Relaxed structures from a DFT study of SiCl2N(CH3)2 adsorbed on Si-terminated TiSi(210) (axes b < c < a)

They can include metastable forms and reference structures, such as a clean host or a free molecule. Learned potentials proposed many of the starting structures, and made any amorphous part.

A slab (C2Cl2H6NSi33Ti32), relaxed in rev-vdW-DF2 with the first 36 atoms held:
76
Lattice="10.9641 0 0 -4.5495 8.8918 0 0 0 27.5" pbc="T T F"
Si -0.157 1.901 6
Si 4.657 3.206 6
Si -2.432 6.347 6
Si 2.382 7.652 6
Ti 2.087 3.151 6.142
Ti 6.984 4.295 6.142
Ti -0.188 7.597 6.142
Ti 4.709 8.741 6.142
Ti 1.447 0.019 6.636
Ti 6.344 1.162 6.636
Ti -0.828 4.465 6.636
Ti 4.069 5.608 6.636
Si 3.774 1.107 6.778
Si 8.588 2.413 6.778
Si 1.499 5.553 6.778
Si 6.313 6.859 6.778
Si 8.401 0.67 8.426
Si 2.251 1.975 8.426
Si 6.126 5.116 8.426
Si -0.024 6.421 8.426
Ti -0.319 1.92 8.568
Ti 4.578 3.064 8.568
Ti -2.594 6.366 8.568
Ti 2.303 7.51 8.568
Ti 7.73 3.234 9.062
Ti 1.663 4.377 9.062
Ti 5.455 7.68 9.062
Ti -0.612 8.823 9.062
Si 6.182 1.181 9.204
Si -0.907 4.322 9.204
Si 3.907 5.627 9.204
Si -3.182 8.768 9.204
Si -0.155 0.744 10.852
Si 3.72 3.885 10.852
Si -2.43 5.19 10.852
Si 1.445 8.331 10.852
Ti 8.234 0.684 11.05
Ti 2.171 1.833 11.027
Ti 5.961 5.151 11.024
Ti -0.107 6.274 11.032
Ti 5.325 1.999 11.482
Ti -0.734 3.135 11.491
Ti 3.057 6.46 11.519
Ti -3.019 7.593 11.492
Si 1.517 4.363 11.616
Si -0.758 8.799 11.614
Si 7.647 3.118 11.659
Si 5.363 7.575 11.703
Ti 3.566 3.945 13.343
Ti -0.215 0.679 13.357
Si 6.121 3.921 13.366
Ti -2.52 5.101 13.356
Ti 1.316 8.394 13.35
Si 1.31 2.748 13.507
Si -0.957 7.194 13.516
Si 3.907 8.407 13.561
Ti 2.927 0.847 13.742
Ti 0.664 5.292 13.767
Ti 7.839 1.979 13.964
Ti 5.623 6.317 14.021
Si 5.183 1.863 14.122
Si -0.906 3.226 14.148
Si -3.191 7.707 14.123
Si 2.937 6.325 14.19
Si 7.676 4.998 15.74
H 4.904 3.813 16.169
N 5.987 5.66 16.177
Cl 7.524 2.777 16.416
H 6.759 7.586 16.725
C 5.017 4.712 16.786
H 4.037 5.207 16.864
H 4.997 7.373 16.937
C 5.979 6.881 17.033
Cl -2.091 5.649 17.369
H 5.353 4.414 17.795
H 6.143 6.612 18.089

A slab (C2Cl2H6NSi33Ti32), relaxed in rev-vdW-DF2 with the first 36 atoms held:
76
Lattice="10.9641 0 0 -4.5495 8.8918 0 0 0 27.5" pbc="T T F"
Si -0.157 1.901 6
Si 4.657 3.206 6
Si -2.432 6.347 6
Si 2.382 7.652 6
Ti 2.087 3.151 6.142
Ti 6.984 4.295 6.142
Ti -0.188 7.597 6.142
Ti 4.709 8.741 6.142
Ti 1.447 0.019 6.636
Ti 6.344 1.162 6.636
Ti -0.828 4.465 6.636
Ti 4.069 5.608 6.636
Si 3.774 1.107 6.778
Si 8.588 2.413 6.778
Si 1.499 5.553 6.778
Si 6.313 6.859 6.778
Si 8.401 0.67 8.426
Si 2.251 1.975 8.426
Si 6.126 5.116 8.426
Si -0.024 6.421 8.426
Ti -0.319 1.92 8.568
Ti 4.578 3.064 8.568
Ti -2.594 6.366 8.568
Ti 2.303 7.51 8.568
Ti 7.73 3.234 9.062
Ti 1.663 4.377 9.062
Ti 5.455 7.68 9.062
Ti -0.612 8.823 9.062
Si 6.182 1.181 9.204
Si -0.907 4.322 9.204
Si 3.907 5.627 9.204
Si -3.182 8.768 9.204
Si -0.155 0.744 10.852
Si 3.72 3.885 10.852
Si -2.43 5.19 10.852
Si 1.445 8.331 10.852
Ti 8.236 0.703 11.026
Ti 2.167 1.828 11.03
Ti 5.959 5.13 11.045
Ti -0.105 6.279 11.025
Ti 5.33 2.014 11.518
Ti -0.745 3.147 11.503
Ti 3.051 6.445 11.486
Ti -3.008 7.583 11.491
Si 1.516 4.356 11.612
Si -0.757 8.81 11.617
Si 7.635 3.13 11.695
Si 5.37 7.563 11.659
Ti 1.296 8.393 13.346
Ti -0.227 0.644 13.356
Ti 3.584 3.957 13.35
Ti -2.483 5.116 13.359
Si 3.859 8.367 13.38
Si 1.311 2.75 13.497
Si -0.957 7.192 13.503
Si 6.177 3.957 13.551
Ti 0.651 5.286 13.746
Ti 2.932 0.845 13.767
Ti 7.883 1.885 13.975
Ti 5.564 6.415 13.97
Si 2.9 6.325 14.138
Si -3.174 7.651 14.137
Si 5.204 1.879 14.191
Si -0.914 3.247 14.153
Si 10.282 0.454 15.794
H 1.819 1.664 16.094
Cl 8.164 1.117 16.38
Cl 5.301 7.08 16.397
C 1.555 1.395 17.132
N 0.169 0.958 17.202
H 2.254 0.614 17.489
H 1.704 2.302 17.744
H 9.638 0.386 18.582
C -0.279 0.711 18.566
H -4.216 8.818 19.048
H -0.195 1.632 19.169

A slab (C2Cl2H6NSi33Ti32), relaxed in rev-vdW-DF2 with the first 36 atoms held:
76
Lattice="10.9641 0 0 -4.5495 8.8918 0 0 0 27.5" pbc="T T F"
Si -0.157 1.901 6
Si 4.657 3.206 6
Si -2.432 6.347 6
Si 2.382 7.652 6
Ti 2.087 3.151 6.142
Ti 6.984 4.295 6.142
Ti -0.188 7.597 6.142
Ti 4.709 8.741 6.142
Ti 1.447 0.019 6.636
Ti 6.344 1.162 6.636
Ti -0.828 4.465 6.636
Ti 4.069 5.608 6.636
Si 3.774 1.107 6.778
Si 8.588 2.413 6.778
Si 1.499 5.553 6.778
Si 6.313 6.859 6.778
Si 8.401 0.67 8.426
Si 2.251 1.975 8.426
Si 6.126 5.116 8.426
Si -0.024 6.421 8.426
Ti -0.319 1.92 8.568
Ti 4.578 3.064 8.568
Ti -2.594 6.366 8.568
Ti 2.303 7.51 8.568
Ti 7.73 3.234 9.062
Ti 1.663 4.377 9.062
Ti 5.455 7.68 9.062
Ti -0.612 8.823 9.062
Si 6.182 1.181 9.204
Si -0.907 4.322 9.204
Si 3.907 5.627 9.204
Si -3.182 8.768 9.204
Si -0.155 0.744 10.852
Si 3.72 3.885 10.852
Si -2.43 5.19 10.852
Si 1.445 8.331 10.852
Ti 8.238 0.705 11.026
Ti 2.169 1.829 11.032
Ti 5.959 5.125 11.042
Ti -0.104 6.278 11.027
Ti 5.331 2.015 11.521
Ti -0.746 3.15 11.501
Ti 3.053 6.446 11.477
Ti -3.007 7.583 11.477
Si 1.517 4.352 11.614
Si -0.756 8.809 11.614
Si 7.637 3.131 11.704
Si 5.373 7.556 11.664
Ti 1.29 8.398 13.344
Ti -0.239 0.638 13.361
Ti 3.584 3.945 13.351
Ti -2.482 5.121 13.357
Si 3.846 8.361 13.373
Si 1.308 2.743 13.52
Si -0.952 7.192 13.508
Si 6.177 3.972 13.562
Ti 0.641 5.28 13.742
Ti 2.943 0.85 13.76
Ti 7.891 1.878 13.991
Ti 5.546 6.444 14.015
Si 2.896 6.309 14.108
Si -3.178 7.66 14.09
Si 5.209 1.888 14.192
Si -0.92 3.246 14.151
Si 10.194 0.116 15.746
N 5.387 7.224 16.231
Cl 8.159 1.077 16.38
H 3.266 7.289 16.525
H -3.475 6.981 16.623
H 6.484 5.538 16.917
C 6.522 6.637 17.007
C 4.165 6.905 17.018
H 4.073 5.813 17.117
Cl 0.328 0.903 17.391
H 4.235 7.352 18.025
H 6.444 6.914 18.07

A slab (C2Cl2H6NSi33Ti32), relaxed in rev-vdW-DF2 with the first 36 atoms held:
76
Lattice="10.9641 0 0 -4.5495 8.8918 0 0 0 27.5" pbc="T T F"
Si -0.157 1.901 6
Si 4.657 3.206 6
Si -2.432 6.347 6
Si 2.382 7.652 6
Ti 2.087 3.151 6.142
Ti 6.984 4.295 6.142
Ti -0.188 7.597 6.142
Ti 4.709 8.741 6.142
Ti 1.447 0.019 6.636
Ti 6.344 1.162 6.636
Ti -0.828 4.465 6.636
Ti 4.069 5.608 6.636
Si 3.774 1.107 6.778
Si 8.588 2.413 6.778
Si 1.499 5.553 6.778
Si 6.313 6.859 6.778
Si 8.401 0.67 8.426
Si 2.251 1.975 8.426
Si 6.126 5.116 8.426
Si -0.024 6.421 8.426
Ti -0.319 1.92 8.568
Ti 4.578 3.064 8.568
Ti -2.594 6.366 8.568
Ti 2.303 7.51 8.568
Ti 7.73 3.234 9.062
Ti 1.663 4.377 9.062
Ti 5.455 7.68 9.062
Ti -0.612 8.823 9.062
Si 6.182 1.181 9.204
Si -0.907 4.322 9.204
Si 3.907 5.627 9.204
Si -3.182 8.768 9.204
Si -0.155 0.744 10.852
Si 3.72 3.885 10.852
Si -2.43 5.19 10.852
Si 1.445 8.331 10.852
Ti 8.236 0.705 11.026
Ti 2.167 1.828 11.035
Ti 5.958 5.131 11.047
Ti -0.103 6.277 11.027
Ti 5.33 2.013 11.518
Ti -0.745 3.148 11.499
Ti 3.05 6.443 11.487
Ti -3.01 7.582 11.483
Si 1.517 4.353 11.617
Si -0.757 8.808 11.616
Si 7.634 3.131 11.694
Si 5.368 7.564 11.655
Ti 1.294 8.388 13.346
Ti -0.243 0.649 13.357
Ti 3.587 3.952 13.353
Ti -2.49 5.122 13.356
Si 3.853 8.36 13.377
Si 1.315 2.747 13.525
Si -0.959 7.191 13.506
Si 6.178 3.954 13.555
Ti 0.656 5.29 13.748
Ti 2.941 0.845 13.765
Ti 5.567 6.41 13.949
Ti 7.896 1.885 13.969
Si -0.919 3.259 14.139
Si 2.909 6.321 14.147
Si -3.183 7.661 14.115
Si 5.21 1.876 14.188
Si 10.182 0.438 15.787
Cl 8.125 1.159 16.408
Cl 5.336 7.149 16.429
H 2.232 0.962 16.694
H 0.769 3.048 17.059
H -3.063 8.272 17.101
N 0.138 1.009 17.155
C 1.47 0.453 17.335
H -0.956 2.794 17.459
C 0.056 2.396 17.603
H 1.788 0.583 18.383
H 0.298 2.45 18.678
